Relaxed structures: Fm-3m Rb2TeCl6(110) on I-42d CuGaS2(110)

1 cell of Rb2TeCl6(110) on 2 of CuGaS2(110), with [1-10] along [1-10]; the film is strained by +4.6% and +3.1% in the plane and −1.9% along its normal. The learned potential PET-MAD placed the film on the substrate, for up to three pairs of terminations. DFT then relaxed up to 6 Å on each side of the interface, with the rest of the substrate held and the rest of the film rigid, and the same atoms of each slab alone.

The interface (36 Cl, 24 Cu, 24 Ga, 12 Rb, 48 S and 6 Te atoms), relaxed in r2SCAN+rVV10:
150
Lattice="4.3727 6.0972 0 -8.5019 6.0972 0 0 0 57.6" pbc="T T F"
S -3.189 2.337 6.946
S -5.254 8.434 6.946
S -7.486 5.406 7.271
S -1.048 5.406 7.271
Cu -1.369 3.237 7.8
Ga -5.573 6.471 7.791
Ga 0.864 6.471 7.791
Cu -3.434 9.334 7.8
Cu -6.149 8.968 8.968
Cu 0.289 8.968 8.968
S -4.242 5.25 9.146
S 2.195 5.25 9.146
Ga -2.126 6.092 9.143
Ga 4.312 6.092 9.143
S 0.088 2.283 9.178
S -1.976 8.38 9.178
S -3.174 2.287 11.012
Ga -1.013 3.061 11.022
S -7.455 5.346 11.029
S -1.018 5.346 11.029
Cu -5.294 6.093 11.007
Cu 1.143 6.093 11.007
S -5.239 8.384 11.012
Ga -3.078 9.158 11.022
Cu 0 0 12.898
S 0.029 2.285 12.9
Ga -4.251 3.049 12.898
Ga 2.186 3.049 12.898
S -4.22 5.337 12.896
S 2.218 5.337 12.896
Cu -2.065 6.097 12.898
S -2.035 8.382 12.9
S -3.187 2.288 14.776
Cu -1.032 3.049 14.774
S -1.003 5.334 14.772
Ga -5.283 6.097 14.774
Ga 1.154 6.097 14.774
S -5.252 8.385 14.776
Cu -3.097 9.146 14.774
S -3.067 11.431 14.772
Ga 0 0 16.65
S 0.031 2.288 16.648
Cu -4.251 3.049 16.65
Cu 2.186 3.049 16.65
Ga -2.065 6.097 16.65
S -2.033 8.385 16.648
S -4.221 5.334 16.651
S 2.216 5.334 16.651
Ga -1.032 3.049 18.526
S -7.438 5.337 18.527
S -1.001 5.337 18.527
Cu -5.283 6.097 18.526
Cu 1.154 6.097 18.526
S -5.254 8.382 18.524
S 1.183 8.382 18.524
Ga -3.097 9.146 18.526
Cu 0 0 20.401
S 0.029 2.285 20.403
Ga -4.251 3.049 20.401
Ga 2.186 3.049 20.401
S -4.22 5.337 20.4
S 2.218 5.337 20.4
Cu -2.065 6.097 20.401
S -2.035 8.382 20.403
S -3.187 2.288 22.279
Cu -1.032 3.049 22.277
S -1.003 5.334 22.275
Ga -5.283 6.097 22.277
Ga 1.154 6.097 22.277
S -5.252 8.385 22.279
Cu -3.097 9.146 22.277
S -3.067 11.431 22.275
Ga -0.003 0.009 24.137
Cu 2.153 3.055 24.148
S 0 2.296 24.154
S -4.202 5.323 24.152
S 2.209 5.346 24.179
Ga -2.048 6.103 24.159
S -2.042 8.389 24.153
Cu 0.116 9.134 24.158
Ga -1.118 3.028 26.039
S -7.385 5.343 25.976
S -0.972 5.321 26.033
S -5.244 8.316 25.975
S 1.13 8.308 26.038
Ga -3.115 9.156 26.038
Cu -5.177 6.007 26.107
Cu 1.252 5.978 26.234
Ga 1.913 3.365 27.343
Cu 4.072 6.277 27.407
Cu -2.392 6.201 27.52
Ga -4.408 3.252 27.713
S -0.005 2.34 27.912
S -2.116 8.413 27.933
S -4.36 5.4 28.116
S 2.261 5.337 28.198
Cl 0.95 8.322 29.655
Cl -0.992 5.516 29.886
Rb -2.067 8.412 31.418
Te -2.197 3.976 31.45
Rb 1.974 5.598 31.533
Cl -0.213 2.397 31.581
Cl -4.163 5.562 31.7
Cl -5.434 8.583 33.072
Cl -3.25 11.418 33.061
Cl -3.353 2.457 33.191
Cl -1.157 5.225 33.284
Rb -0.09 2.273 34.95
Cl 2.134 5.416 34.95
Cl -2.283 8.436 34.888
Te -4.325 9.973 34.878
Rb -4.45 5.401 34.987
Cl -3.331 2.392 36.657
Cl -1.161 5.365 36.661
Cl -5.391 8.489 36.669
Cl -3.225 11.461 36.664
Cl -0.143 2.404 38.419
Te -2.245 3.875 38.421
Cl -4.333 5.362 38.423
Rb 2.048 5.42 38.422
Rb -2.152 8.435 38.422
Cl -3.326 2.391 40.186
Cl -1.16 5.363 40.18
Cl -5.396 8.489 40.174
Cl -3.226 11.462 40.178
Rb -0.088 2.338 41.938
Rb -4.389 5.42 41.939
Cl 2.104 5.362 41.94
Cl -2.208 8.501 41.936
Te -4.309 9.972 41.938
Cl -3.331 2.392 43.691
Cl -1.161 5.365 43.695
Cl -5.391 8.489 43.703
Cl -3.225 11.461 43.697
Cl -0.173 2.376 45.409
Cl -4.313 5.383 45.403
Te -2.245 3.877 45.462
Rb 2.062 5.401 45.455
Rb -2.168 8.451 45.454
Cl -5.351 8.517 47.158
Cl -3.272 11.425 47.16
Cl -3.294 2.436 47.3
Cl -1.204 5.329 47.297
Rb -4.625 5.578 48.741
Rb 0.142 2.176 48.752
Cl 2.112 5.361 48.906
Cl -2.234 8.498 48.913
Te -4.313 9.973 49.043
Cl -7.559 5.458 50.668
Cl -5.437 8.391 50.667

The strained slab of Fm-3m Rb2TeCl6(110) alone (36 Cl, 12 Rb and 6 Te atoms), relaxed in r2SCAN+rVV10:
54
Lattice="4.3727 6.0972 0 -8.5019 6.0972 0 0 0 34.56" pbc="T T F"
Cl -1.05 5.393 6.792
Cl 0.897 8.465 6.801
Te -2.261 3.883 8.425
Cl -0.282 2.264 8.566
Cl -4.233 5.5 8.56
Rb 1.813 5.64 8.704
Rb -1.974 8.222 8.712
Cl -5.419 8.595 10.136
Cl -3.193 11.393 10.18
Cl -3.374 2.49 10.307
Cl -1.147 5.281 10.303
Rb -0.127 2.347 12.005
Cl 2.158 5.446 12.046
Rb -4.385 5.451 12.022
Cl -2.292 8.423 12.049
Te -4.319 9.982 11.989
Cl -1.171 5.367 13.761
Cl -5.4 8.49 13.769
Cl 1.032 8.49 13.757
Cl -3.234 11.462 13.764
Cl -0.152 2.406 15.52
Te -2.254 3.877 15.521
Cl -4.342 5.364 15.523
Rb 2.039 5.422 15.523
Rb -2.161 8.437 15.522
Cl -3.335 2.393 17.286
Cl -1.169 5.365 17.281
Cl -5.405 8.49 17.274
Cl -3.235 11.464 17.278
Rb -0.097 2.34 19.038
Rb -4.398 5.422 19.039
Cl 2.095 5.364 19.04
Cl -2.217 8.503 19.036
Te -4.318 9.974 19.038
Cl -1.171 5.367 20.795
Cl -5.4 8.49 20.803
Cl 1.032 8.49 20.791
Cl -3.234 11.462 20.797
Cl -0.182 2.378 22.509
Cl -4.323 5.384 22.503
Te -2.254 3.879 22.562
Rb 2.052 5.403 22.555
Rb -2.177 8.452 22.554
Cl -5.36 8.518 24.258
Cl -3.281 11.426 24.26
Cl -3.303 2.437 24.401
Cl -1.213 5.33 24.397
Rb -4.634 5.579 25.841
Rb 0.133 2.178 25.852
Cl 2.103 5.362 26.006
Cl -2.244 8.5 26.013
Te -4.323 9.974 26.143
Cl -7.568 5.459 27.768
Cl -5.446 8.393 27.767
